Relaxed structures from a DFT study of interstitial H near the interface of amorphous HfO2 on amorphous SiO2

They can include metastable forms and reference structures, such as a clean host or a free molecule. Learned potentials proposed many of the starting structures, and made any amorphous part.

A periodic cell (HHf80O300Si70, charge +1), relaxed in HSE06:
451
Lattice="11 11 0 -11 11 0 0 0 24.3671" pbc="T T T"
O 7.038 14.702 0.065
Hf -2.95 7.36 0.173
Hf 3.334 10.73 0.151
Hf -7.69 10.775 0.158
Si 7.96 13.365 0.181
Si -3.122 13.453 0.248
Hf -2.96 18.37 0.239
O -4.086 14.774 0.261
O 1.223 3.204 0.54
O 1.131 14.312 0.607
O 0.818 19.71 0.632
Hf -6.662 7.632 0.885
Hf 4.531 7.678 0.906
O -4.098 12.31 0.912
O 6.977 12.262 0.899
O 1.412 7.739 0.986
O -1.725 2.77 1.083
Hf -0.457 4.511 1.149
O -1.773 13.853 1.084
O -4.735 8.022 1.214
O -9.363 11.273 1.179
Hf -0.444 15.638 1.151
O -1.938 8.798 1.35
O 1.729 10.942 1.324
O 6.358 8.127 1.382
Hf -3.797 10.09 1.446
Hf -0.271 10.484 1.419
O -1.96 19.702 1.423
Hf -0.182 21.421 1.417
Hf 7.262 10.122 1.507
O -2.283 16.83 1.515
O -2.25 5.897 1.583
O -7.553 9.294 1.841
O 3.744 9.273 1.759
O -7.051 11.913 1.833
O 3.962 11.907 1.842
O -2.094 11.228 1.876
O 8.982 11.153 1.974
Hf 2.121 12.969 2.024
Hf -8.832 13.042 2.097
O 0.705 5.615 2.296
O 0.67 16.829 2.287
O 3.67 6.637 2.354
O -6.848 14.393 2.532
O 3.467 17.718 2.45
O 0.085 12.257 2.573
O 4.18 14.418 2.558
Hf -5.385 12.962 2.684
Hf 5.613 12.973 2.7
O 0.126 1.284 2.817
O 0.173 9.077 2.839
O -5.189 10.79 2.903
O 5.829 10.822 2.912
Hf 1.611 7.501 3.013
O -3.63 13.992 3.007
O 7.361 14.004 2.967
O 0.201 20.139 3.02
Hf -1.772 1.864 3.128
Hf -1.787 12.903 3.088
O -1.197 4.056 3.23
O -1.176 15.097 3.221
Hf 1.631 18.617 3.191
Hf -3.084 4.946 3.285
O -3.454 9.138 3.259
Hf -3.074 15.952 3.274
Hf -1.673 8.241 3.352
O 7.599 9.235 3.367
Hf 3.681 10.408 3.434
O 1.42 14.297 3.422
O 1.455 3.312 3.466
Hf -7.277 10.429 3.479
Hf -1.653 19.309 3.459
Hf 4.076 5.095 3.684
O -4.98 5.536 3.667
Hf 4.059 16.118 3.672
O -4.961 16.521 3.66
O -8.5 11.934 3.91
O 2.46 11.942 3.878
Hf 0.424 4.91 4.313
O -0.079 7.035 4.276
O 2.778 8.684 4.255
O -2.793 11.575 4.321
Hf 0.432 15.939 4.312
O -2.633 17.689 4.346
O -2.643 6.675 4.381
O -8.227 8.731 4.432
O 8.183 11.612 4.392
O -0.053 18.074 4.388
O 2.245 5.898 4.491
O 2.225 16.939 4.549
O -5.662 12.663 4.616
O 5.372 12.671 4.644
Hf -4.325 10.09 4.819
Hf 6.616 10.172 4.852
Hf 1.154 1.919 5.065
Hf 1.196 12.957 5.079
O -0.934 13.279 5.104
O -0.952 2.287 5.17
O -1.658 9.079 5.233
O -6.309 10.155 5.194
O 4.608 10.176 5.166
O -7.062 14.876 5.332
O 3.934 14.898 5.324
O -3.312 4.419 5.449
O 6.133 8.209 5.417
O -3.302 15.439 5.438
O -1.632 20.073 5.359
O -4.83 8.175 5.455
O 4.512 6.288 5.563
O 4.498 17.304 5.579
Hf -4.431 6.234 5.736
O 0.325 11.14 5.708
Hf -4.42 17.274 5.7
O 1.323 3.85 5.842
O -10.689 11.127 5.752
O 1.335 14.875 5.824
O -0.782 5.264 5.996
Hf -1.766 11.302 6.036
O -0.775 16.26 5.995
Hf -1.153 7.259 6.131
Hf -6.867 8.371 6.131
Hf 4.093 8.359 6.069
Hf 9.224 11.291 6.091
Hf -1.112 18.263 6.218
Hf -6.511 13.196 6.348
Hf 4.504 13.226 6.356
Hf -1.865 3.584 6.59
Hf 2.783 5.125 6.57
O -3.676 10.64 6.649
O -8.527 12.627 6.636
O 2.489 12.651 6.634
Hf -1.865 14.59 6.563
Hf 2.799 16.151 6.585
O 7.307 10.639 6.69
O -2.892 6.795 7.068
O 0.455 7.992 7.091
O -2.577 12.805 7.106
O -2.908 17.802 7.059
O 0.504 19 7.141
O 8.41 12.806 7.153
O 2.77 9.704 7.299
Hf 0.811 10.027 7.263
Hf 0.826 21.04 7.313
O 3.11 7.019 7.37
O -8.212 9.706 7.355
O -6.075 11.546 7.528
O 4.917 11.557 7.514
O 3.184 18.011 7.457
O -5.034 13.868 7.586
O 5.966 13.882 7.606
O 5.066 8.712 7.841
O -1.205 10.311 7.753
O 9.802 10.309 7.803
O 3.466 3.675 7.932
O -5.9 8.736 7.891
O 3.466 14.685 7.938
O 0.02 3.034 8.004
O 1.289 5.466 8.043
O 0.034 14.037 7.98
O 1.294 16.487 8.034
O -5.126 5.773 8.052
O -5.135 16.773 8.06
Hf -4.193 11.957 8.204
Hf 6.793 11.967 8.233
O -2.165 15.258 8.44
Hf 1.854 2.243 8.515
O -2.171 4.249 8.475
Hf 1.854 13.238 8.524
O -10.106 11.473 8.729
O 0.9 11.458 8.683
Hf 1.684 7.379 8.765
Hf 1.713 18.386 8.805
Hf -6.942 10.327 8.94
Hf 4.036 10.318 8.9
Hf -3.179 17.034 8.941
Hf -3.172 6.035 8.95
Hf -0.157 4.616 9.244
Hf -5.853 15.001 9.224
Hf 5.142 15.001 9.247
Hf -0.154 15.619 9.221
O -1.183 6.469 9.293
Hf -6.069 7.361 9.334
Hf 4.928 7.366 9.315
O -1.178 17.484 9.252
O 0.441 8.925 9.529
O -7.646 12.261 9.493
O 3.35 12.251 9.489
O 3.202 8.468 9.617
O -4.866 10.437 9.573
O 6.098 10.419 9.561
O -2.545 12.127 9.622
O 0.458 19.933 9.557
O -7.78 8.475 9.665
Hf -0.899 10.817 9.723
O 8.443 12.124 9.653
O -4.042 7.591 9.808
O 6.95 7.596 9.794
Hf 10.092 10.828 9.763
O 3.825 5.779 9.894
O 3.835 16.773 9.926
O -5.01 13.2 10.04
O 5.983 13.197 10.05
O -4.1 4.627 10.183
O -4.088 15.62 10.169
O 1.407 3.524 10.278
O 1.4 14.522 10.267
O 1.104 6.27 10.496
O 1.098 17.258 10.501
O -1.908 9.275 10.645
O 9.079 9.27 10.648
Hf -3.017 13.897 10.579
Hf 7.988 13.911 10.586
O -1.141 3.682 10.892
Hf -0.563 7.681 10.892
O -1.148 14.691 10.867
Hf -0.566 18.683 10.879
Hf -3.921 9.347 10.988
Hf 7.063 9.345 10.98
O -6.986 14.634 10.985
O 4 14.618 10.994
O -0.154 11.911 11.133
O -0.173 0.9 11.191
O 3.896 10.566 11.246
O -5.851 8.335 11.289
O 5.129 8.326 11.279
O -7.081 10.577 11.254
Hf 2.619 5.066 11.423
Hf 4.195 12.645 11.386
Hf -6.792 12.663 11.38
Hf 2.617 16.054 11.444
Hf 0.297 2.617 11.914
O -1.994 6.653 11.909
Hf 0.277 13.62 11.899
O -2.005 17.656 11.88
O 7.334 10.895 12.129
Si -6.796 9.305 12.205
Si 4.191 9.3 12.199
O -3.645 10.886 12.152
O -8.608 12.891 12.348
O 2.379 12.893 12.353
O -3.133 13.424 12.438
O 7.844 13.438 12.441
O 0.374 7.925 12.576
O 0.373 18.936 12.559
O -5.556 12.561 12.889
O 5.429 12.551 12.899
O 1.028 4.36 12.976
O 3.502 5.917 12.968
O -3.718 8.21 12.979
O 7.276 8.219 12.965
O -8.043 8.708 13.039
O 2.944 8.71 13.039
Si -3.997 12.179 13.038
Si 6.993 12.182 13.03
O 1.045 15.346 12.977
O 3.504 16.905 12.986
Si -2.581 7.062 13.331
Si -2.584 18.071 13.303
O -5.764 9.741 13.411
O 5.228 9.739 13.4
O 0.354 1.927 13.797
O 0.317 12.919 13.777
Si -9.123 12.443 13.856
Si 1.845 12.45 13.855
O -8.987 10.875 14.023
O 1.988 10.882 14.015
Si 0.072 7.634 14.123
Si -4.818 8.665 14.143
Si 6.179 8.67 14.136
O -3.285 16.873 14.118
Si 0.078 18.641 14.106
O -3.273 5.87 14.164
O -1.348 15.181 14.232
O -1.351 4.17 14.302
Si 4.321 6.059 14.342
O -1.53 7.819 14.308
O -1.528 18.814 14.285
Si 0.246 4.585 14.429
O -5.626 7.307 14.396
O 5.369 7.314 14.397
Si -8.664 9.367 14.399
Si 2.314 9.375 14.39
Si 0.244 15.591 14.418
Si 4.328 17.05 14.359
O 0.431 6.167 14.648
O -3.574 11.911 14.571
O 7.45 11.901 14.55
O -5.94 15.633 14.589
O 5.054 15.619 14.61
O 0.445 17.171 14.62
O 0.979 8.674 14.946
O -8.177 13.188 14.908
O 2.752 13.212 14.929
O 0.99 19.671 14.937
Si -2.594 15.783 15.101
Si -2.604 4.776 15.162
O -3.942 9.374 15.302
O 7.059 9.374 15.293
O -7.597 9.332 15.614
O 3.375 9.352 15.608
O 3.449 6.32 15.702
Si 7.642 10.856 15.737
O -3.779 14.853 15.73
O 3.468 17.324 15.723
O -3.8 3.836 15.766
O 0.72 3.917 15.82
Si -3.394 10.862 15.758
O 0.658 14.939 15.84
Si 5.579 14.937 15.988
Si -5.395 14.961 15.961
O 9.17 10.929 16.287
O -1.88 10.971 16.338
O -6.05 13.517 16.304
O 4.878 13.508 16.329
O -1.859 16.496 16.346
O -1.89 5.487 16.424
Si -7.59 13.041 16.401
Si 3.323 13.062 16.429
O 0.293 1.47 16.848
O -7.867 11.555 16.932
O 3.013 11.57 16.943
O 0.194 12.531 16.901
O -4.314 11.276 17.009
O 6.741 11.302 16.991
Si 0.894 2.977 17.115
Si -7.663 9.978 17.093
Si 3.29 10.002 17.081
Si 4.176 6.266 17.153
Si 0.806 14.029 17.162
O -5.927 15.904 17.192
O 5.055 15.877 17.219
Si 4.2 17.264 17.174
O 2.493 2.951 17.381
O -5.669 7.4 17.394
O 5.265 7.44 17.382
O 2.409 13.973 17.417
Si -1.08 11.741 17.521
Si 9.999 11.693 17.458
O 4.673 9.908 17.831
O -6.308 9.837 17.898
Si -2.101 16.791 17.9
Si -2.075 5.769 17.991
O -8.709 9.141 17.996
O 2.29 9.131 18.011
O -3.379 17.7 18.063
O -3.398 6.585 18.245
Si -4.872 10.403 18.222
Si 6.106 10.454 18.183
O 9.146 12.848 18.241
O 3.068 6.542 18.308
O 3.097 17.565 18.317
O -1.936 12.865 18.355
O 0.165 3.499 18.472
O -0.833 6.643 18.525
Si 6.413 7.602 18.505
O 6.954 9.123 18.544
O 0.045 14.556 18.511
O -0.822 17.553 18.492
Si -4.577 7.571 18.573
O -3.99 9.085 18.555
O -0.672 10.646 18.642
O 10.393 10.613 18.602
O -2.419 15.426 18.689
O -2.262 4.388 18.795
Si 2.551 7.906 19.044
Si 2.557 18.926 19.045
Si -1.304 3.136 19.069
Si -1.443 14.224 19.105
O -4.971 11.341 19.504
O 5.969 11.393 19.463
O 1.196 7.606 19.816
O 1.185 18.589 19.757
Si -0.367 7.288 19.918
Si -0.357 18.227 19.872
O 5.882 7.12 19.964
O -5.157 7.168 20.03
Si 9.872 10.197 20.079
O -7.422 8.407 20.221
O 3.606 8.376 20.212
Si -1.11 10.281 20.154
O -1.176 19.589 20.188
O -1.126 8.674 20.29
O 8.404 10.788 20.365
O -2.548 10.9 20.546
O -1.322 2.879 20.681
Si 7.018 11.541 20.655
Si -3.994 11.591 20.736
O -1.558 14.138 20.739
O 7.203 13.116 20.843
O -3.943 13.19 20.889
Si 4.732 7.529 21.014
O -0.61 6.197 21.097
Si -6.323 7.576 21.07
O -0.014 10.959 21.15
O -0.56 17.161 21.08
O -0.145 21.834 21.191
Si -2.626 2.868 21.647
O 3.972 6.195 21.58
Si -2.862 14.053 21.709
O 3.92 17.285 21.682
O -3.169 4.34 22.008
O 6.34 10.901 21.96
O -4.701 10.975 22.039
H 2.257 10.01 22.066
O 5.439 8.414 22.195
O -5.616 8.493 22.226
O -3.546 15.465 22.171
O 0.87 1.813 22.6
O 2.4 4.067 22.638
O 2.13 10.78 22.633
Si 0.56 11.463 22.556
O 0.878 13.061 22.594
O 5.217 15.252 22.648
Si -0.412 17.55 22.646
Si -0.411 6.457 22.68
Si -10.646 11.265 22.651
O 0.898 18.547 22.657
Si 3.59 5.164 22.771
O 1.067 7.188 22.75
O 2.605 15.155 22.826
Si 6.17 9.672 22.948
Si 3.898 16.171 22.868
Si -4.871 9.709 22.989
O -9.324 10.253 22.962
Si -4.296 4.643 23.138
O 8.547 13.054 23.054
O -2.592 13.221 23.09
O -6.092 15.31 23.092
O -1.748 18.295 23.105
O -1.522 7.45 23.219
Si -4.57 15.734 23.418
Si 1.908 2.722 23.451
O -4.183 6.169 23.56
Si 1.898 13.899 23.554
Si 1.546 19.67 23.585
O -0.404 5.169 23.667
O -0.249 16.319 23.685
O -7.847 8.603 23.826
O 3.174 8.65 23.756
O -3.497 9.326 23.75
O 7.506 9.292 23.771
O -0.241 10.904 23.813
Si 2.071 7.47 23.944
O 10.386 10.944 23.87
O -7.889 12.738 23.892
O -4.612 17.256 23.95
O 3.195 6.192 24.027
O 5.271 10.198 24.198
O 2.922 12.82 24.211
O -5.73 10.211 24.293
O 3.977 16.951 24.265

A periodic cell (HHf80O300Si70, net moment 1 μB), relaxed in HSE06:
451
Lattice="11 11 0 -11 11 0 0 0 24.3671" pbc="T T T"
O -4.008 14.673 0.034
Hf 3.295 10.937 0.109
O 7.018 14.674 0.074
Hf -3.067 18.386 0.142
Hf -2.98 7.313 0.208
Hf -7.665 10.797 0.184
Si -3.039 13.381 0.193
Si 7.97 13.359 0.185
O 1.177 14.438 0.548
O 1.243 3.238 0.568
O 0.841 19.774 0.633
Hf -6.671 7.656 0.9
Hf 4.126 7.694 0.851
O -4.017 12.285 0.948
O 7.003 12.263 0.932
O -1.716 2.757 1.089
O 1.789 7.626 1.082
O 6.098 8.087 1.115
O -1.725 13.831 1.081
Hf -0.476 15.682 1.147
Hf -0.435 4.505 1.171
O -4.76 8.038 1.247
O -9.336 11.308 1.228
O 1.617 11.538 1.159
O -2.008 8.669 1.439
O -2.043 19.702 1.398
Hf -0.172 21.472 1.42
Hf -3.735 10.067 1.484
Hf 7.211 10.09 1.472
O -2.345 16.863 1.524
O -2.281 5.811 1.564
Hf -0.084 10.542 1.591
O 3.508 9.505 1.746
O -7.547 9.32 1.844
O -1.971 11.199 1.792
O 4.044 12.004 1.796
O -7.014 11.914 1.856
O 8.965 11.12 1.99
Hf 2.403 13.305 1.977
Hf -8.763 13.097 2.087
O 0.645 5.671 2.346
O 0.615 16.9 2.279
O -6.856 14.383 2.544
O 4.169 14.474 2.519
O 3.435 17.741 2.458
O 3.64 6.729 2.557
Hf -5.364 12.957 2.697
Hf 5.659 12.981 2.69
O 0.109 1.286 2.86
O 0.243 9.086 2.87
O -5.179 10.783 2.918
O 5.833 10.839 2.934
O 7.373 14.019 2.984
O -3.671 14.05 2.983
O 0.149 20.152 3.003
Hf -1.789 1.845 3.126
Hf 1.677 7.499 3.115
O 0.023 12.167 3.061
Hf -1.815 12.901 3.099
O -1.209 15.118 3.224
Hf 1.585 18.655 3.186
O -1.207 4.045 3.264
Hf -3.078 4.952 3.286
O 7.468 9.107 3.287
O -3.434 9.165 3.323
O 1.387 14.415 3.328
Hf -3.099 15.991 3.264
Hf -1.663 8.249 3.401
Hf 3.732 10.507 3.446
Hf -1.712 19.298 3.394
O 1.449 3.345 3.454
Hf -7.281 10.453 3.483
Hf 4.066 5.099 3.706
O -4.984 5.544 3.672
Hf 4.047 16.184 3.7
O -4.984 16.514 3.72
O 2.545 12.081 3.799
O -8.484 11.973 3.911
Hf 0.392 4.925 4.336
O -0.08 7.063 4.348
O 2.786 8.763 4.335
O -2.834 11.59 4.307
Hf 0.379 15.989 4.308
O -2.645 6.685 4.38
O -8.255 8.758 4.426
O 8.153 11.578 4.377
O -2.636 17.685 4.374
O -0.09 18.117 4.383
O 2.215 5.901 4.563
O -5.659 12.659 4.63
O 5.311 12.723 4.608
O 2.184 16.978 4.56
Hf -4.357 10.112 4.842
Hf 6.653 10.076 4.854
Hf 1.103 12.938 4.923
Hf 1.123 1.922 5.032
O -0.992 2.272 5.184
O -6.343 10.17 5.213
O 4.669 10.178 5.189
O -1.025 13.321 5.159
O -1.645 9.099 5.279
O 3.877 14.915 5.3
O -1.764 20.105 5.3
O -7.089 14.872 5.351
O -3.33 4.436 5.473
O -4.858 8.186 5.456
O 6.122 8.159 5.464
O -3.329 15.437 5.483
O 4.47 6.277 5.594
O 4.48 17.311 5.561
Hf -4.442 6.245 5.739
O -10.717 11.118 5.723
O 0.293 11.162 5.702
O 1.292 3.833 5.849
O 1.271 14.857 5.763
Hf -4.464 17.219 5.76
O -0.804 5.274 6.029
Hf -1.794 11.344 6.041
O -0.804 16.301 6.013
Hf -6.897 8.376 6.125
Hf 4.083 8.371 6.073
Hf 9.191 11.301 6.083
Hf -1.151 7.279 6.171
Hf -1.181 18.3 6.186
Hf -6.542 13.186 6.347
Hf 4.434 13.223 6.322
Hf -1.884 3.587 6.595
Hf 2.76 5.133 6.584
O -8.56 12.614 6.631
O 2.421 12.649 6.573
Hf -1.879 14.612 6.591
Hf 2.729 16.147 6.56
O 7.285 10.638 6.698
O -3.694 10.662 6.66
O -2.914 6.817 7.073
O 0.457 8.015 7.117
O -2.615 12.828 7.138
O 8.367 12.818 7.144
O -2.927 17.799 7.086
O 0.45 19.024 7.12
Hf 0.795 10.057 7.244
O 2.75 9.707 7.312
Hf 0.808 21.057 7.29
O 3.137 7.018 7.428
O -8.236 9.698 7.363
O 3.135 18.011 7.419
O -6.098 11.544 7.539
O 4.873 11.572 7.508
O -5.076 13.87 7.593
O 5.91 13.891 7.574
O -1.216 10.344 7.754
O 9.786 10.302 7.784
O 3.432 3.673 7.948
O -5.926 8.729 7.889
O 5.05 8.746 7.857
O 3.422 14.687 7.91
O -0.003 3.044 8.019
O 1.265 5.492 8.044
O -5.144 5.786 8.037
O 0.013 14.058 8.003
O 1.258 16.492 8.024
O -5.144 16.767 8.046
Hf -4.217 11.975 8.222
Hf 6.75 11.977 8.209
Hf 1.833 2.247 8.506
O -2.195 4.245 8.491
Hf 1.831 13.238 8.463
O -2.185 15.245 8.504
O -10.135 11.478 8.716
O 0.888 11.461 8.685
Hf 1.673 7.403 8.779
Hf 1.681 18.398 8.774
Hf -3.192 6.041 8.944
Hf -6.966 10.326 8.943
Hf 4.01 10.329 8.902
Hf -3.186 17.038 8.963
Hf -0.168 4.63 9.248
Hf -5.875 15.002 9.233
Hf 5.119 15.003 9.213
O -1.205 6.478 9.302
Hf -6.083 7.364 9.338
Hf 4.902 7.372 9.298
Hf -0.161 15.627 9.253
O -1.19 17.487 9.273
O -7.672 12.26 9.5
O 3.324 12.27 9.482
O 3.184 8.48 9.64
O 0.422 8.941 9.55
O -4.888 10.434 9.579
O 6.076 10.445 9.564
O -2.561 12.132 9.637
O 8.427 12.126 9.632
O 0.443 19.936 9.56
O -7.8 8.463 9.66
Hf -0.908 10.821 9.728
Hf 10.07 10.828 9.746
O -4.056 7.59 9.818
O 6.928 7.605 9.781
O 3.826 5.777 9.914
O 3.819 16.769 9.902
O -5.024 13.203 10.042
O 5.97 13.208 10.022
O -4.131 4.635 10.167
O -4.122 15.63 10.185
O 1.396 3.538 10.276
O 1.401 14.533 10.278
O 1.095 6.286 10.51
Hf 7.98 13.923 10.545
O 1.095 17.264 10.486
O -1.929 9.276 10.641
O 9.069 9.262 10.642
Hf -3.01 13.92 10.566
O -1.153 3.698 10.892
Hf -0.571 7.694 10.902
O -1.141 14.691 10.902
Hf -0.569 18.683 10.885
Hf -3.935 9.354 10.99
Hf 7.049 9.352 10.961
O -7.001 14.631 11
O 3.999 14.628 10.985
O -0.169 11.91 11.148
O -0.188 0.905 11.172
O -7.093 10.575 11.25
O 3.878 10.574 11.25
O -5.865 8.33 11.293
O 5.121 8.332 11.264
Hf 2.615 5.069 11.442
Hf -6.798 12.661 11.382
Hf 4.197 12.654 11.362
Hf 2.615 16.061 11.426
Hf 0.281 2.621 11.896
Hf 0.299 13.614 11.903
O -2.002 17.622 11.871
O -1.979 6.669 11.952
O 7.352 10.89 12.119
Si -6.809 9.305 12.202
Si 4.188 9.302 12.189
O -3.648 10.891 12.154
O -8.621 12.884 12.341
O 2.393 12.898 12.355
O -3.14 13.439 12.426
O 7.847 13.442 12.403
O 0.37 7.998 12.577
O 0.379 18.878 12.573
O 7.285 8.195 12.927
O 5.439 12.548 12.871
O -5.556 12.56 12.893
O 1.048 4.364 12.954
O 3.498 5.891 13.014
O -3.718 8.228 12.994
O -8.063 8.713 13.024
O 2.963 8.693 13.048
Si -3.991 12.192 13.032
Si 7.006 12.187 13.001
O 1.013 15.358 12.997
O 3.508 16.908 12.976
Si -2.588 18.039 13.289
Si -2.566 7.104 13.364
O 5.243 9.736 13.379
O -5.776 9.752 13.403
O 0.335 1.945 13.783
Si -9.146 12.445 13.844
O 0.352 12.921 13.793
Si 1.874 12.433 13.854
O -9.039 10.874 14.005
O 1.998 10.861 14
Si 0.083 7.672 14.119
Si -4.824 8.691 14.149
Si 6.199 8.659 14.098
O -3.288 16.848 14.117
Si 0.072 18.613 14.122
O -3.239 5.926 14.229
O -1.331 4.193 14.254
O -1.513 7.875 14.33
Si 4.335 17.063 14.346
O -1.536 18.784 14.275
Si 0.264 4.605 14.399
Si 4.35 6.046 14.369
O -5.634 7.334 14.408
O 5.394 7.303 14.361
Si -8.692 9.372 14.38
Si 2.341 9.365 14.398
O -1.345 15.192 14.39
O 7.474 11.915 14.523
Si 0.257 15.583 14.46
O 0.441 6.189 14.598
O -3.536 11.926 14.561
O -5.931 15.611 14.627
O 5.106 15.653 14.584
O 0.444 17.164 14.69
O 2.828 13.136 14.928
O -8.198 13.179 14.901
O 0.973 19.669 14.935
O 1.012 8.668 14.971
Si -2.545 4.796 15.165
O 7.098 9.366 15.236
Si -2.623 15.819 15.185
O -3.945 9.409 15.301
O -7.603 9.346 15.571
O 3.408 9.349 15.611
Si -3.308 10.873 15.736
Si 7.638 10.854 15.7
O 3.46 17.303 15.707
O -3.744 3.865 15.762
O 0.738 3.951 15.796
O 3.557 6.35 15.769
O -3.781 14.829 15.772
O 0.747 14.905 15.845
Si -5.399 14.906 15.991
Si 5.639 14.971 15.958
O -1.757 10.924 16.239
O 9.144 10.937 16.305
O -6.071 13.459 16.301
O 4.992 13.518 16.265
O -1.77 5.425 16.436
Si -7.628 13.025 16.401
Si 3.464 13.027 16.403
O -2.033 16.641 16.444
O 0.247 1.519 16.809
O 0.362 12.439 16.849
O 6.667 11.26 16.914
O -7.953 11.545 16.927
O -4.124 11.318 17.048
O 3.258 11.549 16.994
Si 0.868 3.01 17.096
Si -7.635 9.983 17.053
Si 3.378 9.962 17.1
Si 0.949 13.952 17.126
Si 4.346 6.264 17.191
O -5.927 15.809 17.246
O 5.079 15.886 17.193
Si 4.174 17.24 17.167
O 5.602 7.274 17.348
O 2.466 2.953 17.375
O -5.76 7.429 17.428
Si -0.941 11.658 17.439
O 2.548 13.936 17.383
Si 9.981 11.725 17.453
O -6.218 9.935 17.743
O 4.753 9.689 17.847
Si -2.092 5.752 17.976
O -3.466 6.529 18.019
O -8.62 9.104 17.977
O 2.31 9.18 18.033
Si -2.019 16.773 18.043
Si 6.158 10.376 18.14
Si -4.779 10.398 18.177
O 9.111 12.869 18.233
O -1.785 12.793 18.257
O 3.065 17.496 18.317
O 0.121 3.532 18.447
O 3.306 6.672 18.356
Si -4.563 7.549 18.506
O -3.939 9.041 18.455
O 7.111 9.112 18.474
O 0.23 14.441 18.5
O -0.672 17.524 18.508
O -0.924 6.658 18.589
Si 6.543 7.6 18.623
O -0.559 10.564 18.577
O 10.432 10.682 18.606
O -3.223 17.621 18.619
O -2.213 15.324 18.714
O -2.314 4.398 18.815
Si 2.624 18.9 19.039
Si -1.338 3.152 19.069
Si 2.609 7.956 19.069
Si -1.256 14.099 19.067
O 6.015 11.346 19.394
O -4.898 11.227 19.53
O 1.254 7.454 19.703
O 1.273 18.63 19.819
Si -0.276 18.26 19.888
O -5.02 7.168 20.014
Si -0.3 7.231 19.95
O 5.809 7.354 20.038
O -7.283 8.408 20.134
Si -0.958 10.249 20.118
Si 9.925 10.246 20.085
O -1.087 19.638 20.154
O 3.512 8.512 20.319
O -0.946 8.661 20.35
O 8.443 10.805 20.374
O -2.425 10.797 20.488
Si 7.029 11.521 20.619
O -1.348 2.887 20.679
Si -3.86 11.499 20.708
O -1.275 13.886 20.689
O -3.714 13.087 20.799
O 7.186 13.1 20.825
Si -6.2 7.609 21.032
O -0.497 6.155 21.14
Si 4.638 7.631 21.107
O 0.121 10.985 21.109
O -0.546 17.234 21.114
O 10.896 10.905 21.2
Si 1.353 11.976 21.446
Si -2.657 2.864 21.643
O 3.91 6.27 21.581
Si -2.588 13.851 21.657
O 4.023 17.345 21.653
H 2.717 10.209 21.874
O 6.305 10.87 21.884
O -3.21 4.33 22.017
O -3.18 15.304 22.003
O -4.543 10.979 22.059
O -5.534 8.539 22.192
O 5.291 8.477 22.341
O 2.526 11.067 22.285
O 1.042 13.166 22.509
O 0.979 1.885 22.6
O -5.826 15.252 22.619
Si -0.397 6.453 22.731
Si -10.586 11.351 22.656
O 5.184 15.248 22.662
O 2.571 15.336 22.737
Si -0.418 17.654 22.677
O 0.953 18.575 22.675
O 2.578 4.129 22.756
Si 3.848 5.178 22.796
Si 3.92 16.25 22.843
O 0.976 7.306 22.938
Si -4.809 9.732 23.009
Si 6.082 9.749 22.986
O -9.285 10.308 22.97
O 8.53 13.049 23.048
O -2.421 13.038 23.075
Si -4.334 15.619 23.11
O -1.675 18.506 23.142
Si -4.328 4.626 23.161
O -1.644 7.331 23.18
Si 1.992 2.803 23.491
Si 1.978 14.053 23.512
O -4.232 17.139 23.527
O -4.262 6.145 23.609
Si 1.575 19.72 23.587
O -0.387 5.147 23.697
O 2.932 8.949 23.718
O -0.321 16.401 23.703
O -7.818 8.646 23.827
O -3.468 9.316 23.81
O 7.446 9.377 23.772
O 10.443 11.053 23.879
O -7.851 12.793 24.008
Si 1.427 8.368 24.058
O 3.888 6.037 24.15
O 5.219 10.425 24.177
O 3.119 13.098 24.155
O 0.39 9.569 24.27
O -5.712 10.254 24.266
O 3.964 16.996 24.258
